Relaxed structures from a DFT study of CHC(CH)O adsorbed on Ru(10-15)

They can include metastable forms and reference structures, such as a clean host or a free molecule. Learned potentials proposed many of the starting structures, and made any amorphous part.

A slab (C3H2ORu80), relaxed in rev-vdW-DF2 with the first 40 atoms held:
86
Lattice="12.5651 0 0 -1.1695 10.7792 0 0 0 22.5" pbc="T T F"
Ru 6.883 0.747 6
Ru 6.591 3.442 6
Ru 6.299 6.136 6
Ru 6.006 8.831 6
Ru 0.308 0.034 6.134
Ru 0.016 2.728 6.134
Ru -0.276 5.423 6.134
Ru -0.569 8.118 6.134
Ru 4.544 1.856 6.804
Ru 4.252 4.551 6.804
Ru 3.96 7.246 6.804
Ru 3.667 9.941 6.804
Ru 10.535 1.143 6.937
Ru 10.242 3.838 6.937
Ru 9.95 6.533 6.937
Ru 9.657 9.227 6.937
Ru 2.498 0.271 7.607
Ru 2.205 2.966 7.607
Ru 1.913 5.661 7.607
Ru 1.621 8.355 7.607
Ru 8.196 2.252 7.741
Ru 7.903 4.947 7.741
Ru 7.611 7.642 7.741
Ru 7.318 10.337 7.741
Ru 0.159 1.381 8.411
Ru -0.134 4.075 8.411
Ru -0.426 6.77 8.411
Ru -0.718 9.465 8.411
Ru 6.149 0.667 8.544
Ru 5.857 3.362 8.544
Ru 5.564 6.057 8.544
Ru 5.272 8.752 8.544
Ru 10.385 2.49 9.214
Ru 10.092 5.185 9.214
Ru 9.8 7.88 9.214
Ru 9.508 10.574 9.214
Ru 3.81 1.777 9.348
Ru 3.518 4.471 9.348
Ru 3.225 7.166 9.348
Ru 2.933 9.861 9.348
Ru 8.353 0.912 10.019
Ru 8.066 3.602 10.039
Ru 7.768 6.29 10.021
Ru 7.469 8.991 10.007
Ru 1.768 0.192 10.111
Ru 1.467 2.885 10.12
Ru 1.177 5.581 10.12
Ru 0.889 8.274 10.111
Ru 5.993 2.014 10.802
Ru 5.702 4.712 10.8
Ru 5.416 7.407 10.799
Ru 5.122 10.095 10.802
Ru 11.975 1.299 10.946
Ru 11.68 3.994 10.949
Ru 11.392 6.689 10.945
Ru 11.088 9.383 10.937
Ru 3.926 0.427 11.64
Ru 3.625 3.12 11.64
Ru 3.337 5.812 11.647
Ru 3.046 8.513 11.629
Ru 9.036 7.818 11.733
Ru 8.748 10.471 11.735
Ru 9.602 2.379 11.812
Ru 9.305 5.126 11.812
Ru 1.604 1.517 12.337
Ru 1.018 6.944 12.335
Ru 0.691 9.618 12.323
Ru 1.307 4.232 12.35
Ru 7.523 0.782 12.473
Ru 7.217 3.512 12.512
Ru 6.933 6.244 12.474
Ru 6.676 8.905 12.471
Ru 11.896 2.651 13.08
Ru 11.604 5.352 13.078
Ru 11.325 8.066 13.09
Ru 11.034 10.718 13.09
Ru 5.263 1.906 13.241
Ru 4.964 4.657 13.24
Ru 4.709 7.338 13.228
Ru 4.422 10.014 13.23
C 10.018 2.535 13.896
C 9.746 5.065 13.898
C 9.197 3.727 14.087
H 9.725 1.689 14.537
O 7.946 3.591 14.477
H 9.276 5.829 14.537

A slab (C3H2ORu80), relaxed in rev-vdW-DF2 with the first 40 atoms held:
86
Lattice="12.5651 0 0 -1.1695 10.7792 0 0 0 22.5" pbc="T T F"
Ru 6.883 0.747 6
Ru 6.591 3.442 6
Ru 6.299 6.136 6
Ru 6.006 8.831 6
Ru 0.308 0.034 6.134
Ru 0.016 2.728 6.134
Ru -0.276 5.423 6.134
Ru -0.569 8.118 6.134
Ru 4.544 1.856 6.804
Ru 4.252 4.551 6.804
Ru 3.96 7.246 6.804
Ru 3.667 9.941 6.804
Ru 10.535 1.143 6.937
Ru 10.242 3.838 6.937
Ru 9.95 6.533 6.937
Ru 9.657 9.227 6.937
Ru 2.498 0.271 7.607
Ru 2.205 2.966 7.607
Ru 1.913 5.661 7.607
Ru 1.621 8.355 7.607
Ru 8.196 2.252 7.741
Ru 7.903 4.947 7.741
Ru 7.611 7.642 7.741
Ru 7.318 10.337 7.741
Ru 0.159 1.381 8.411
Ru -0.134 4.075 8.411
Ru -0.426 6.77 8.411
Ru -0.718 9.465 8.411
Ru 6.149 0.667 8.544
Ru 5.857 3.362 8.544
Ru 5.564 6.057 8.544
Ru 5.272 8.752 8.544
Ru 10.385 2.49 9.214
Ru 10.092 5.185 9.214
Ru 9.8 7.88 9.214
Ru 9.508 10.574 9.214
Ru 3.81 1.777 9.348
Ru 3.518 4.471 9.348
Ru 3.225 7.166 9.348
Ru 2.933 9.861 9.348
Ru 8.351 0.91 10.02
Ru 8.049 3.613 10.026
Ru 7.77 6.29 10.027
Ru 7.468 8.991 10.008
Ru 1.766 0.195 10.109
Ru 1.471 2.889 10.114
Ru 1.179 5.581 10.116
Ru 0.893 8.276 10.11
Ru 5.999 2.02 10.804
Ru 5.682 4.72 10.766
Ru 5.418 7.41 10.8
Ru 5.127 10.089 10.805
Ru 11.693 3.978 10.949
Ru 11.093 9.376 10.939
Ru 11.971 1.306 10.959
Ru 11.39 6.686 10.951
Ru 3.932 0.414 11.628
Ru 3.629 3.124 11.636
Ru 3.054 8.518 11.637
Ru 3.345 5.815 11.651
Ru 9.043 7.815 11.738
Ru 8.767 10.469 11.723
Ru 9.612 2.405 11.795
Ru 9.307 5.12 11.822
Ru 1.586 1.534 12.332
Ru 1.31 4.221 12.338
Ru 1.042 6.955 12.325
Ru 0.702 9.619 12.32
Ru 7.537 0.806 12.501
Ru 6.942 6.21 12.472
Ru 6.678 8.886 12.471
Ru 7.224 3.458 12.551
Ru 11.982 2.649 13.138
Ru 11.602 5.353 13.08
Ru 11.338 8.053 13.089
Ru 11.035 10.699 13.095
Ru 5.239 1.922 13.239
Ru 5.015 4.625 13.225
Ru 4.722 7.329 13.234
Ru 4.429 10.014 13.236
C 8.583 2.494 13.751
C 9.791 4.716 13.826
C 9.763 3.249 14.079
H 8.465 1.572 14.384
H 9.335 5.328 14.622
O 10.786 2.698 14.743

A slab (C3H2ORu80), relaxed in rev-vdW-DF2 with the first 40 atoms held:
86
Lattice="12.5651 0 0 -1.1695 10.7792 0 0 0 22.5" pbc="T T F"
Ru 6.883 0.747 6
Ru 6.591 3.442 6
Ru 6.299 6.136 6
Ru 6.006 8.831 6
Ru 0.308 0.034 6.134
Ru 0.016 2.728 6.134
Ru -0.276 5.423 6.134
Ru -0.569 8.118 6.134
Ru 4.544 1.856 6.804
Ru 4.252 4.551 6.804
Ru 3.96 7.246 6.804
Ru 3.667 9.941 6.804
Ru 10.535 1.143 6.937
Ru 10.242 3.838 6.937
Ru 9.95 6.533 6.937
Ru 9.657 9.227 6.937
Ru 2.498 0.271 7.607
Ru 2.205 2.966 7.607
Ru 1.913 5.661 7.607
Ru 1.621 8.355 7.607
Ru 8.196 2.252 7.741
Ru 7.903 4.947 7.741
Ru 7.611 7.642 7.741
Ru 7.318 10.337 7.741
Ru 0.159 1.381 8.411
Ru -0.134 4.075 8.411
Ru -0.426 6.77 8.411
Ru -0.718 9.465 8.411
Ru 6.149 0.667 8.544
Ru 5.857 3.362 8.544
Ru 5.564 6.057 8.544
Ru 5.272 8.752 8.544
Ru 10.385 2.49 9.214
Ru 10.092 5.185 9.214
Ru 9.8 7.88 9.214
Ru 9.508 10.574 9.214
Ru 3.81 1.777 9.348
Ru 3.518 4.471 9.348
Ru 3.225 7.166 9.348
Ru 2.933 9.861 9.348
Ru 8.348 0.904 10.016
Ru 8.055 3.603 10.015
Ru 7.75 6.302 10.014
Ru 7.459 8.98 10.013
Ru 1.768 0.191 10.104
Ru 1.482 2.888 10.106
Ru 1.185 5.581 10.106
Ru 0.895 8.277 10.103
Ru 6.002 2.016 10.793
Ru 5.695 4.696 10.782
Ru 5.405 7.404 10.798
Ru 5.108 10.109 10.781
Ru 11.97 1.292 10.944
Ru 11.677 3.999 10.943
Ru 11.404 6.702 10.965
Ru 11.114 9.374 10.964
Ru 3.932 0.433 11.636
Ru 3.639 3.125 11.641
Ru 3.35 5.803 11.633
Ru 3.057 8.515 11.638
Ru 9.617 2.406 11.739
Ru 9.364 5.084 11.722
Ru 8.774 10.517 11.722
Ru 9.084 7.8 11.792
Ru 1.586 1.53 12.314
Ru 1.29 4.234 12.315
Ru 1.035 6.932 12.323
Ru 0.745 9.619 12.323
Ru 7.529 0.849 12.469
Ru 7.246 3.483 12.468
Ru 6.905 6.189 12.564
Ru 6.603 8.914 12.567
Ru 12.265 0.01 13.112
Ru 11.9 2.654 13.088
Ru 11.685 5.315 13.111
Ru 11.459 8.06 13.134
Ru 5.304 1.941 13.228
Ru 5.016 4.63 13.235
Ru 4.692 7.325 13.239
Ru 4.424 10.028 13.232
C 8.609 6.501 13.6
C 8.347 8.985 13.581
C 9.077 7.809 14.026
H 8.744 9.926 14.042
H 9.192 5.671 14.068
O 10.23 7.936 14.704
